Relaxed structures from a DFT study of interstitial H near the interface of HfO2/SiO2 on Si(001)

They can include metastable forms and reference structures, such as a clean host or a free molecule. Learned potentials proposed many of the starting structures, and made any amorphous part.

A periodic cell (H5Hf33O130Si122, charge -1), relaxed in r2SCAN:
290
Lattice="10.8885 0 0 0 10.8885 0 1.0762 -0.3654 37.9438" pbc="T T T"
O 2.884 2.728 0.128
O 8.348 8.11 0.18
Si 9.488 9.27 0.244
Si 4.06 3.857 0.272
Si 1.62 1.734 0.409
Si 2.032 7.048 0.358
Si 4.135 9.384 0.396
Si 7.227 6.972 0.485
Si 7.54 1.799 0.551
Si 9.216 3.579 0.586
Si 0.275 8.152 1.521
Si 2.861 0.05 1.593
Si 5.708 2.786 1.635
Si 8.518 0.023 1.697
Si 3.06 5.466 1.704
Si 5.665 8.2 1.73
Si 0.134 2.77 1.843
Si 8.343 5.386 1.778
Si 4.31 1.376 2.954
Si 9.822 6.795 2.977
Si 1.567 9.529 2.979
Si 7.071 9.576 3.031
Si 6.965 4.104 3.142
Si 1.599 4.16 3.058
Si 4.378 6.804 3.113
Si 9.82 1.294 3.179
Si 8.444 8.168 4.35
Si 5.668 0.03 4.367
Si 2.971 2.738 4.356
Si 8.387 2.707 4.426
Si 0.253 5.495 4.425
Si 2.95 8.19 4.371
Si 5.686 5.468 4.516
Si 0.298 10.836 4.474
Si 4.327 9.543 5.747
Si 1.654 1.368 5.766
Si 7.022 1.364 5.769
Si 4.295 4.079 5.784
Si 9.776 4.091 5.759
Si 1.609 6.846 5.77
Si 7.102 6.836 5.785
Si 9.777 9.498 5.777
Si 2.997 0.018 7.146
Si 8.407 -0.003 7.098
Si 0.265 2.725 7.107
Si 5.681 2.732 7.127
Si 2.955 5.468 7.117
Si 8.438 5.452 7.148
Si 5.707 8.191 7.118
Si 0.248 8.163 7.151
Si 4.36 1.38 8.512
Si 9.772 1.36 8.454
Si 1.61 4.105 8.473
Si 7.049 4.084 8.486
Si 4.343 6.805 8.471
Si 9.79 6.808 8.525
Si 1.616 9.53 8.488
Si 7.073 9.545 8.486
Si 11.106 -0.016 9.821
Si 8.416 2.712 9.83
Si 3.002 2.783 9.832
Si 5.697 5.448 9.85
Si 2.999 8.171 9.835
Si 5.745 0.026 9.852
Si 11.147 5.432 9.862
Si 8.412 8.179 9.867
Si 1.606 1.384 11.077
Si 9.741 4.089 11.195
Si 1.642 6.794 11.191
Si 7.037 6.816 11.218
Si 4.398 9.532 11.171
Si 7.103 1.358 11.253
Si 4.372 4.106 11.265
Si 9.757 9.535 11.256
Si 3.014 0.07 12.384
Si 11.123 2.677 12.45
Si 11.155 8.136 12.537
Si 5.769 2.733 12.617
Si 3.017 5.51 12.609
Si 8.391 5.465 12.578
Si 5.72 8.187 12.615
Si 8.389 -0.028 12.69
Si 1.701 9.557 13.697
Si 1.604 4.039 13.752
Si 4.376 1.311 13.854
Si 9.832 1.347 13.934
Si 9.788 6.818 13.934
Si 7.065 4.125 14.031
Si 4.304 6.93 14.045
Si 7.042 9.491 14.133
Si 2.769 2.493 15.047
Si 0.613 0.153 15.095
Si 11.001 5.197 15.095
Si 8.776 2.984 15.216
Si 3.306 8.784 15.219
Si 5.132 10.411 15.212
Si 5.897 5.776 15.317
O 1.779 1.238 15.351
Si 8.284 7.878 15.447
O 9.893 4.106 15.679
O 7.124 6.773 15.742
H 0.882 5.846 16.176
O 3.233 3.187 16.415
O 8.207 2.235 16.547
O 11.247 10.3 16.534
H 5.409 -0.023 16.605
O 5.139 5.451 16.702
O 2.509 8.688 16.681
O 8.919 8.212 16.932
H 1.335 2.254 17.417
Si 1.321 9.438 17.536
Si 2.415 3.193 17.916
O 6.44 3.577 17.875
Si 7.855 2.81 18.028
O 9.984 6.032 17.969
Si 5.19 4.619 18.096
O 1.128 4.31 18.207
Si 9.782 7.615 18.19
O 11.22 8.363 18.246
O 9.211 3.598 18.503
O 3.705 4.235 18.523
Si 10.507 4.636 18.653
O 2.037 10.352 18.658
O 7.48 1.593 19.013
O 2.97 2.004 18.981
O 5.846 5.548 19.288
Si 2.151 0.792 19.602
O 8.982 7.833 19.623
O 0.615 1.277 19.926
O 6.652 10.126 19.982
O 10.605 4.895 20.249
Si 7.54 0.591 20.259
O 9.135 0.277 20.438
Si 6.303 5.194 20.79
O 2.874 0.423 21.011
Si 10.404 1.048 21.05
O 7.75 4.553 21.116
Si 9.148 8.018 21.227
Hf 5.954 8.832 21.278
O 5.224 4.158 21.462
O 6.314 6.677 21.497
O 10.307 8.972 21.638
O 7.084 1.215 21.674
O 3.189 5.76 21.69
Hf 9.647 4.476 21.822
O 10.019 2.433 21.894
O 4.117 8.242 21.936
O 7.79 8.587 22.043
O 9.26 6.604 22.081
O 2.793 3.129 22.21
Si 3.825 4.359 22.198
O 1.511 7.721 22.166
O 11.017 0.295 22.359
Si 2.969 7.191 22.387
O 5.37 10.278 22.585
Hf 3.105 1.024 22.852
Hf 11.541 9.249 23.148
O 11.236 4.821 23.163
Hf 7.522 6.631 23.309
O 2.545 9.938 23.384
Hf 6.547 0.856 23.542
O 4.881 1.969 23.604
O 1.54 1.815 23.785
O 6.419 5.005 23.834
Hf 10.39 1.555 23.949
O 3.791 4.599 23.865
O 8.368 2.01 24.016
O 8.806 4.882 23.96
O 3.298 7.199 24.068
O 5.837 7.601 24.069
Hf 4.416 9.177 24.124
Hf 1.794 3.836 24.181
Hf 10.382 6.043 24.728
O 11.41 7.839 24.679
O 10.575 10.62 24.747
O 8.669 7.454 24.782
O 6.188 10.148 24.902
Hf 7.468 3.62 25.02
Hf 4.992 5.918 24.991
O 3.689 0.364 25.078
O 10.947 3.086 25.278
O 1.33 5.492 25.479
O 6.551 1.673 25.567
Hf 4.51 2.214 25.732
O 2.679 3.021 25.916
O 5.554 4.02 25.956
Hf 2.116 7.325 26.007
O 3.684 8.779 26.038
O 6.656 6.276 26.345
O 3.716 6.026 26.521
O 8.565 9.774 26.534
O 9.736 6 26.609
Hf 6.783 -0.234 26.759
Hf 8.255 7.588 26.771
Hf 10.485 10.427 26.79
O 1.419 0.781 26.861
O 7.958 3.762 26.921
O 1.245 9.129 26.873
Hf 2.989 10.481 26.9
O 9.891 1.456 27.055
Hf 0.903 2.722 27.154
O 4.657 0.899 27.37
O 6.453 8.825 27.564
Hf 6.471 4.92 27.902
O 9.941 7.949 28.017
O 1.903 6.91 28.078
O 7.234 1.135 28.208
O 10.355 3.921 28.212
O 2.2 3.802 28.331
Hf 8.841 2.504 28.382
O 4.866 3.672 28.476
Hf 3.339 5.482 28.496
O 7.987 6.174 28.564
Hf 9.919 5.865 28.742
O 5.185 6.396 28.861
O 2.741 9.721 28.866
O 10.584 10.337 28.885
Hf 11.688 8.518 28.974
Hf 5.564 1.879 29.209
O 0.898 1.872 29.364
O 7.263 3.472 29.417
Hf 5.735 8.334 29.39
O 5.373 10.486 29.674
O 3.696 1.506 29.913
O 11.029 6.946 30.118
Hf 2.332 2.976 30.202
O 9.248 1.884 30.282
O 2.874 5.121 30.391
O 7.352 8.214 30.373
Hf 3.564 10.36 30.522
Hf 10.87 0.496 30.586
O 9.509 4.663 30.753
O 4.372 8.47 30.894
O 0.908 9.365 30.887
O 5.827 2.495 31.248
Hf 7.901 3.245 31.395
O 1.917 0.856 31.62
O 1.033 3.689 31.662
Si 7.686 8.413 31.939
Si 10.553 4.503 31.963
O 3.482 3.386 32.077
O 7.052 4.931 32.082
Hf 11.141 7.869 32.129
O 9.148 7.856 32.206
O 9.857 0.092 32.282
O 2.37 7.213 32.264
O 7.434 9.96 32.318
Si 4.808 2.598 32.518
Hf 2.488 5.185 32.46
O 7.788 1.713 32.643
O 11.211 5.817 32.625
O 3.189 9.838 32.71
O 6.48 7.595 32.762
Si 8.386 0.25 32.925
O 4.234 1.121 32.903
Si 2.723 0.474 33.002
O 4.707 5.946 32.953
Hf 4.035 7.953 32.953
O 9.746 3.591 33.075
Si 6.356 5.942 33.097
O 5.428 3.314 33.848
O 11.187 8.717 33.925
O 1.908 0.775 34.329
O 2.418 5.199 34.425
O 8.246 0.065 34.55
O 7.174 5.841 34.51
Si 9.971 3.439 34.731
O 3.397 7.622 34.818
O 11.496 2.883 35.075
O 9.248 7.469 35.239
O 3.476 2.545 35.334
O 8.777 2.511 35.266
O 9.626 4.915 35.286
Si 1.946 1.958 35.447
Si 5.104 2.799 35.375
Si 2.429 6.455 35.44
Si 10.747 8.139 35.356
O 6.188 1.57 35.53
Si 8.475 6.063 35.47
Si 7.801 1.241 35.562
O 11.81 6.981 35.737
O 5.442 3.814 36.609
O 10.807 9.231 36.59
O 1.865 1.271 36.914
O 2.869 5.888 36.901
O 7.86 6 36.974
O 8.157 0.776 37.059
H 5.86 9.588 37.128
H 10.783 3.64 37.205
O 4.134 7.878 37.862

A periodic cell (H5Hf33O130Si122, charge +1), relaxed in HSE06:
290
Lattice="10.8885 0 0 0 10.8885 0 1.0762 -0.3654 37.9438" pbc="T T T"
O 2.862 2.726 0.183
O 8.325 8.118 0.238
Si 4.04 3.849 0.29
Si 9.471 9.267 0.265
Si 1.6 1.729 0.425
Si 2.013 7.055 0.37
Si 4.111 9.397 0.431
Si 7.206 6.975 0.5
Si 7.516 1.8 0.576
Si 9.183 3.577 0.624
Si 0.251 8.149 1.545
Si 2.832 0.056 1.628
Si 8.493 0.02 1.715
Si 5.681 2.783 1.662
Si 3.035 5.465 1.715
Si 5.64 8.198 1.749
Si 8.311 5.388 1.806
Si 0.107 2.764 1.861
Si 4.279 1.382 2.982
Si 9.792 6.798 2.997
Si 1.532 9.534 3.004
Si 7.042 9.577 3.047
Si 1.569 4.163 3.068
Si 4.347 6.805 3.127
Si 9.789 1.296 3.196
Si 6.93 4.108 3.164
Si 5.638 0.031 4.383
Si 2.935 2.745 4.375
Si 8.355 2.71 4.437
Si 0.22 5.493 4.436
Si 2.919 8.192 4.383
Si 8.412 8.171 4.367
Si 5.648 5.473 4.537
Si 0.261 10.84 4.498
Si 1.614 1.38 5.787
Si 6.987 1.369 5.779
Si 4.256 4.086 5.802
Si 9.739 4.096 5.769
Si 1.574 6.849 5.777
Si 7.065 6.842 5.801
Si 4.292 9.547 5.758
Si 9.736 9.502 5.797
Si 8.363 0.005 7.113
Si 0.22 2.737 7.128
Si 5.646 2.737 7.134
Si 2.913 5.477 7.132
Si 5.668 8.198 7.133
Si 2.962 0.024 7.154
Si 8.398 5.453 7.157
Si 0.213 8.162 7.157
Si 4.322 1.389 8.518
Si 9.723 1.368 8.467
Si 1.565 4.127 8.492
Si 7.007 4.088 8.494
Si 4.302 6.813 8.483
Si 9.749 6.814 8.527
Si 1.577 9.535 8.488
Si 7.024 9.556 8.505
Si 11.064 -0.018 9.818
Si 8.361 2.713 9.845
Si 2.96 2.791 9.828
Si 2.957 8.19 9.848
Si 5.696 0.045 9.879
Si 5.654 5.452 9.854
Si 11.094 5.455 9.887
Si 8.375 8.186 9.864
Si 1.559 1.388 11.059
Si 9.695 4.083 11.197
Si 1.607 6.832 11.215
Si 7.002 6.826 11.202
Si 4.361 9.523 11.201
Si 7.054 1.365 11.289
Si 4.321 4.109 11.261
Si 9.707 9.552 11.253
Si 2.974 0.131 12.418
Si 11.079 2.66 12.441
Si 5.696 2.739 12.637
Si 2.97 5.513 12.602
Si 8.347 5.473 12.556
Si 5.71 8.191 12.621
Si 11.07 8.172 12.591
Si 8.345 -0.045 12.711
Si 1.834 9.443 13.633
Si 1.543 4.041 13.716
Si 4.325 1.326 13.934
Si 9.823 1.31 13.923
Si 9.724 6.799 13.949
Si 7.005 4.152 13.996
Si 4.274 6.93 14.007
Si 7.021 9.475 14.159
Si 2.658 2.517 15.056
Si 10.94 5.167 15.074
Si 8.696 2.977 15.157
Si 5.855 5.778 15.33
Si 3.353 8.769 15.273
Si 5.138 10.419 15.251
O 1.695 1.272 15.49
Si 8.247 7.85 15.476
O 9.839 4.061 15.637
Si 11.107 0.697 15.843
O 7.058 6.778 15.774
H 0.828 5.79 16.164
O 0.474 10.04 16.312
O 3.013 3.333 16.406
O 8.094 2.218 16.466
H 5.41 -0.039 16.65
O 5.102 5.407 16.714
O 2.59 8.554 16.719
O 8.923 8.122 16.947
H 10.555 1.418 17.004
Si 1.344 9.293 17.488
O 6.417 3.531 17.89
Si 7.813 2.719 17.988
Si 2.55 3.403 17.959
O 10.011 5.922 17.962
O 1.026 3.992 18.055
Si 5.283 4.653 18.131
Si 9.794 7.509 18.191
O 11.249 8.225 18.18
O 9.179 3.489 18.438
O 2.628 1.918 18.556
O 3.785 4.237 18.619
Si 10.457 4.502 18.634
O 1.944 10.299 18.591
O 7.445 1.486 18.933
O 5.93 5.572 19.287
Si 2.039 0.761 19.505
O 9.031 7.766 19.613
O 11.418 1.238 19.87
O 6.638 10.077 19.961
Si 7.504 0.546 20.241
O 10.671 4.736 20.197
O 9.098 0.26 20.433
O 2.906 0.572 20.838
Si 6.369 5.196 20.809
Si 10.362 1.027 21.053
O 7.806 4.531 21.07
Si 9.19 7.997 21.221
Hf 5.978 8.806 21.307
O 5.259 4.174 21.428
O 6.37 6.67 21.496
O 7.041 1.22 21.62
O 10.356 8.951 21.599
O 3.227 5.768 21.666
Hf 9.69 4.467 21.835
O 4.133 8.233 21.843
O 10.018 2.42 21.878
O 7.845 8.573 22.028
O 9.297 6.58 22.053
O 1.543 7.714 22.149
O 2.843 3.152 22.155
Si 3.868 4.38 22.192
O 11.016 0.283 22.332
Si 3.004 7.201 22.365
O 5.389 10.273 22.575
Hf 3.125 1.044 22.764
O 11.263 4.809 23.142
Hf 0.688 9.243 23.131
Hf 7.566 6.654 23.329
O 2.582 9.97 23.27
Hf 6.564 0.861 23.522
O 4.873 1.944 23.568
O 1.574 1.827 23.707
O 3.824 4.611 23.844
O 6.458 5.027 23.819
O 8.842 4.877 23.934
Hf 10.425 1.551 23.953
O 8.394 1.996 23.99
O 3.343 7.23 24.035
O 5.867 7.628 24.031
Hf 4.427 9.214 24.137
Hf 1.829 3.838 24.176
Hf 10.414 6.041 24.731
O 11.451 7.837 24.659
O 10.634 10.623 24.735
O 8.72 7.452 24.779
O 6.21 10.17 24.89
Hf 7.482 3.62 25.014
Hf 5.028 5.931 24.986
O 3.699 0.336 25.062
O 10.995 3.071 25.256
O 1.366 5.493 25.449
O 6.562 1.692 25.517
Hf 4.523 2.198 25.705
O 2.7 3.015 25.888
O 5.569 4.019 25.922
Hf 2.144 7.324 26.013
O 3.697 8.783 26.028
O 6.687 6.28 26.321
O 3.743 6.036 26.505
O 8.601 9.777 26.517
O 9.778 6.005 26.604
Hf 6.818 -0.236 26.755
Hf 8.293 7.591 26.784
Hf 10.518 10.438 26.794
O 1.449 0.783 26.861
O 7.972 3.764 26.906
O 1.272 9.13 26.873
Hf 3.009 10.479 26.917
O 9.921 1.467 27.044
Hf 0.927 2.72 27.165
O 4.681 0.909 27.343
O 6.501 8.833 27.562
Hf 6.501 4.931 27.896
O 9.966 7.941 28.019
O 1.929 6.906 28.065
O 7.249 1.152 28.177
O 10.375 3.924 28.202
O 2.234 3.792 28.321
Hf 8.861 2.508 28.381
O 4.901 3.691 28.466
Hf 3.371 5.477 28.494
O 8.016 6.185 28.543
Hf 9.949 5.868 28.748
O 5.209 6.409 28.843
O 2.765 9.724 28.875
O 10.614 10.336 28.87
Hf 0.824 8.519 28.977
Hf 5.586 1.892 29.203
O 0.913 1.878 29.362
O 7.29 3.478 29.41
Hf 5.764 8.346 29.395
O 5.394 10.495 29.646
O 3.722 1.518 29.902
O 11.056 6.946 30.113
Hf 2.348 2.98 30.207
O 9.256 1.876 30.267
O 2.888 5.115 30.378
O 7.372 8.228 30.384
Hf 3.6 10.376 30.526
Hf 10.884 0.494 30.585
O 9.539 4.65 30.768
O 4.413 8.496 30.902
O 0.9 9.367 30.883
O 5.851 2.497 31.247
Hf 7.922 3.248 31.4
O 1.937 0.857 31.61
O 1.064 3.696 31.672
Si 7.713 8.42 31.948
Si 10.583 4.503 31.98
O 3.512 3.399 32.064
O 7.073 4.926 32.103
Hf 11.16 7.872 32.141
O 9.173 7.859 32.203
O 9.879 0.106 32.282
O 2.402 7.222 32.263
O 7.466 9.963 32.334
Si 4.826 2.602 32.515
Hf 2.519 5.197 32.462
O 7.82 1.72 32.644
O 11.244 5.822 32.618
O 3.207 9.849 32.703
O 6.512 7.598 32.767
Si 8.413 0.259 32.934
O 4.242 1.127 32.887
Si 2.735 0.481 32.998
O 4.736 5.963 32.959
Hf 4.06 7.965 32.963
O 9.787 3.6 33.101
Si 6.383 5.95 33.107
O 5.426 3.305 33.859
O 11.188 8.711 33.941
O 1.92 0.788 34.322
O 2.44 5.221 34.426
O 7.191 5.85 34.523
O 8.271 0.077 34.559
Si 9.994 3.442 34.754
O 3.422 7.636 34.825
O 11.515 2.886 35.115
O 8.805 2.51 35.283
O 9.632 4.909 35.317
O 9.266 7.461 35.27
O 3.49 2.524 35.36
Si 5.113 2.786 35.384
Si 2.452 6.472 35.441
Si 10.759 8.137 35.372
O 6.209 1.573 35.534
Si 1.958 1.95 35.46
Si 8.486 6.061 35.489
Si 7.82 1.248 35.569
O 11.838 6.997 35.752
O 5.435 3.787 36.636
O 10.801 9.218 36.62
O 1.872 1.255 36.925
O 2.882 5.908 36.91
O 7.862 6.005 36.991
O 8.153 0.795 37.078
H 10.745 3.639 37.243
H 5.836 9.607 37.169
O 4.101 7.902 37.912

A periodic cell (H5Hf33O130Si122, net moment 1 μB), relaxed in HSE06:
290
Lattice="10.8885 0 0 0 10.8885 0 1.0762 -0.3654 37.9438" pbc="T T T"
O 2.864 2.718 0.163
O 8.329 8.107 0.218
Si 4.04 3.842 0.294
Si 9.471 9.26 0.268
Si 1.603 1.722 0.427
Si 2.013 7.049 0.375
Si 4.112 9.386 0.429
Si 7.208 6.969 0.503
Si 7.516 1.792 0.58
Si 9.183 3.567 0.625
Si 0.252 8.142 1.545
Si 2.836 0.047 1.625
Si 8.492 0.011 1.716
Si 5.68 2.775 1.662
Si 3.035 5.457 1.717
Si 5.641 8.19 1.749
Si 8.313 5.381 1.804
Si 0.11 2.756 1.859
Si 4.279 1.373 2.982
Si 9.793 6.79 2.997
Si 1.536 9.525 3.001
Si 7.043 9.568 3.049
Si 1.569 4.154 3.069
Si 4.349 6.796 3.128
Si 9.791 1.286 3.194
Si 6.932 4.099 3.162
Si 5.638 0.022 4.383
Si 2.935 2.736 4.375
Si 8.357 2.701 4.435
Si 0.222 5.484 4.437
Si 2.92 8.183 4.383
Si 8.413 8.161 4.366
Si 5.651 5.462 4.535
Si 0.264 10.83 4.493
Si 1.614 1.367 5.784
Si 6.989 1.359 5.777
Si 4.257 4.077 5.8
Si 9.74 4.086 5.769
Si 1.575 6.841 5.777
Si 7.066 6.832 5.8
Si 4.293 9.537 5.758
Si 9.742 9.492 5.793
Si 8.37 -0.006 7.105
Si 0.221 2.723 7.123
Si 5.643 2.725 7.132
Si 2.917 5.469 7.128
Si 5.67 8.187 7.13
Si 2.96 0.013 7.153
Si 8.401 5.445 7.156
Si 0.213 8.154 7.157
Si 4.321 1.375 8.518
Si 9.725 1.357 8.467
Si 1.568 4.11 8.481
Si 7.006 4.078 8.489
Si 4.301 6.806 8.483
Si 9.752 6.803 8.529
Si 1.578 9.524 8.491
Si 7.036 9.545 8.493
Si 11.064 -0.025 9.818
Si 8.356 2.704 9.84
Si 2.959 2.781 9.826
Si 5.654 5.442 9.848
Si 2.959 8.177 9.848
Si 5.704 0.021 9.858
Si 11.107 5.436 9.873
Si 8.375 8.177 9.864
Si 1.567 1.376 11.064
Si 9.691 4.081 11.183
Si 1.594 6.813 11.205
Si 6.994 6.817 11.203
Si 4.363 9.534 11.187
Si 7.038 1.355 11.275
Si 4.321 4.102 11.258
Si 9.714 9.534 11.255
Si 2.979 0.086 12.388
Si 11.062 2.65 12.423
Si 5.686 2.728 12.636
Si 2.972 5.51 12.595
Si 8.347 5.468 12.551
Si 5.689 8.178 12.617
Si 11.117 8.166 12.559
Si 8.34 -0.042 12.686
Si 1.532 4.035 13.697
Si 1.68 9.597 13.72
Si 4.294 1.315 13.915
Si 9.788 1.324 13.927
Si 9.736 6.816 13.916
Si 7.017 4.131 13.994
Si 4.265 6.917 14.035
Si 7.01 9.475 14.138
Si 2.633 2.512 15.05
Si 0.573 0.171 15.134
Si 10.934 5.176 15.051
Si 8.714 2.978 15.167
Si 3.291 8.771 15.202
Si 5.104 10.397 15.215
Si 5.863 5.765 15.299
Si 8.248 7.847 15.451
O 1.607 1.354 15.57
O 9.833 4.087 15.65
O 7.07 6.764 15.753
H 0.828 5.798 16.14
O 3.024 3.332 16.396
O 8.104 2.239 16.489
O 11.225 10.208 16.518
H 5.38 -0.067 16.617
O 5.13 5.395 16.705
O 2.52 8.647 16.677
O 8.918 8.112 16.936
H 10.483 1.559 17.288
Si 1.308 9.356 17.514
Si 2.556 3.403 17.941
O 6.416 3.526 17.945
Si 7.823 2.733 18.001
O 10.029 5.94 17.98
O 1.035 3.996 18.064
Si 5.283 4.658 18.124
Si 9.795 7.528 18.182
O 11.24 8.254 18.21
O 9.174 3.519 18.473
O 2.648 1.927 18.567
O 3.783 4.248 18.613
Si 10.47 4.516 18.631
O 1.971 10.28 18.666
O 7.476 1.494 18.95
O 5.916 5.586 19.291
Si 2.057 0.773 19.51
O 9.024 7.773 19.617
O 11.44 1.264 19.89
O 6.654 10.086 19.972
Si 7.524 0.554 20.247
O 10.686 4.743 20.204
O 9.114 0.26 20.457
Si 6.362 5.202 20.803
O 2.923 0.605 20.856
Si 10.379 1.037 21.058
O 7.802 4.548 21.087
Si 9.19 8.001 21.217
Hf 5.984 8.809 21.296
O 5.258 4.177 21.436
O 6.357 6.673 21.504
O 7.056 1.224 21.63
O 10.347 8.957 21.621
O 3.233 5.78 21.674
Hf 9.695 4.475 21.823
O 10.023 2.424 21.894
O 4.14 8.248 21.884
O 7.84 8.568 22.031
O 9.302 6.585 22.06
O 2.835 3.169 22.174
Si 3.87 4.39 22.198
O 1.546 7.724 22.157
O 11.035 0.292 22.34
Si 3.005 7.209 22.377
O 5.406 10.273 22.577
Hf 3.122 1.055 22.77
O 11.261 4.818 23.148
Hf 0.689 9.253 23.135
Hf 7.565 6.649 23.322
O 2.586 9.98 23.282
Hf 6.567 0.865 23.521
O 4.876 1.95 23.572
O 1.574 1.837 23.723
O 6.457 5.026 23.829
O 3.827 4.619 23.852
O 8.841 4.882 23.944
Hf 10.426 1.561 23.952
O 8.395 2.001 24.002
O 3.338 7.23 24.048
O 5.869 7.624 24.047
Hf 4.434 9.212 24.128
Hf 1.83 3.847 24.178
Hf 10.412 6.049 24.728
O 11.449 7.846 24.666
O 10.631 10.631 24.739
O 8.715 7.454 24.781
O 6.211 10.172 24.893
Hf 7.486 3.624 25.018
Hf 5.031 5.935 24.994
O 3.703 0.345 25.073
O 10.993 3.08 25.262
O 6.562 1.695 25.524
O 1.363 5.501 25.454
Hf 4.524 2.203 25.707
O 2.702 3.023 25.894
O 5.572 4.023 25.935
Hf 2.145 7.331 26.013
O 3.698 8.789 26.028
O 6.687 6.284 26.333
O 3.742 6.04 26.511
O 8.602 9.781 26.521
O 9.776 6.011 26.605
Hf 6.82 -0.23 26.753
Hf 8.292 7.594 26.782
Hf 10.52 10.443 26.793
O 1.451 0.787 26.863
O 7.974 3.768 26.913
O 1.273 9.135 26.876
Hf 3.013 10.484 26.916
O 9.922 1.47 27.049
Hf 0.929 2.725 27.163
O 4.683 0.916 27.351
O 6.498 8.841 27.565
Hf 6.501 4.933 27.901
O 9.967 7.946 28.021
O 1.931 6.913 28.069
O 7.251 1.154 28.182
O 10.377 3.928 28.205
O 2.233 3.798 28.324
Hf 8.863 2.512 28.384
O 4.9 3.697 28.476
Hf 3.37 5.482 28.497
O 8.017 6.187 28.548
Hf 9.95 5.872 28.747
O 5.209 6.414 28.849
O 2.767 9.728 28.878
O 10.615 10.34 28.872
Hf 0.825 8.523 28.978
Hf 5.587 1.893 29.206
O 0.915 1.882 29.366
O 7.29 3.479 29.414
Hf 5.763 8.351 29.395
O 5.396 10.501 29.654
O 3.722 1.521 29.904
O 11.057 6.949 30.113
Hf 2.35 2.985 30.207
O 9.259 1.879 30.27
O 2.887 5.118 30.38
O 7.371 8.23 30.383
Hf 3.6 10.38 30.529
Hf 10.886 0.496 30.586
O 9.539 4.652 30.769
O 4.412 8.499 30.903
O 0.9 9.368 30.885
O 5.851 2.499 31.25
Hf 7.923 3.25 31.404
O 1.937 0.856 31.611
O 1.063 3.696 31.673
Si 7.713 8.419 31.947
Si 10.583 4.503 31.981
O 3.512 3.4 32.065
O 7.072 4.929 32.1
Hf 11.161 7.873 32.144
O 9.172 7.858 32.198
O 9.878 0.106 32.281
O 2.401 7.223 32.263
O 7.466 9.962 32.332
Si 4.826 2.603 32.518
Hf 2.518 5.198 32.465
O 7.819 1.718 32.64
O 11.244 5.822 32.618
O 3.206 9.849 32.704
O 6.512 7.598 32.767
Si 8.412 0.258 32.934
O 4.242 1.126 32.882
Si 2.734 0.481 33
O 4.735 5.964 32.957
Hf 4.059 7.965 32.966
O 9.785 3.599 33.099
Si 6.383 5.95 33.108
O 5.426 3.306 33.859
O 11.184 8.714 33.939
O 1.918 0.786 34.321
O 2.442 5.221 34.425
O 7.19 5.849 34.521
O 8.268 0.076 34.556
Si 9.992 3.44 34.756
O 3.42 7.634 34.823
O 11.514 2.884 35.107
O 3.488 2.523 35.348
O 8.801 2.507 35.275
O 9.631 4.909 35.31
O 9.264 7.459 35.26
Si 5.112 2.785 35.387
Si 2.45 6.47 35.445
Si 10.755 8.137 35.373
O 6.207 1.569 35.526
Si 1.957 1.947 35.462
Si 8.484 6.06 35.491
Si 7.818 1.246 35.572
O 11.833 6.993 35.739
O 5.436 3.785 36.634
O 10.803 9.215 36.617
O 1.874 1.25 36.921
O 2.877 5.904 36.908
O 7.86 6.001 36.988
O 8.154 0.791 37.075
H 10.735 3.621 37.236
H 5.836 9.593 37.163
O 4.104 7.891 37.902
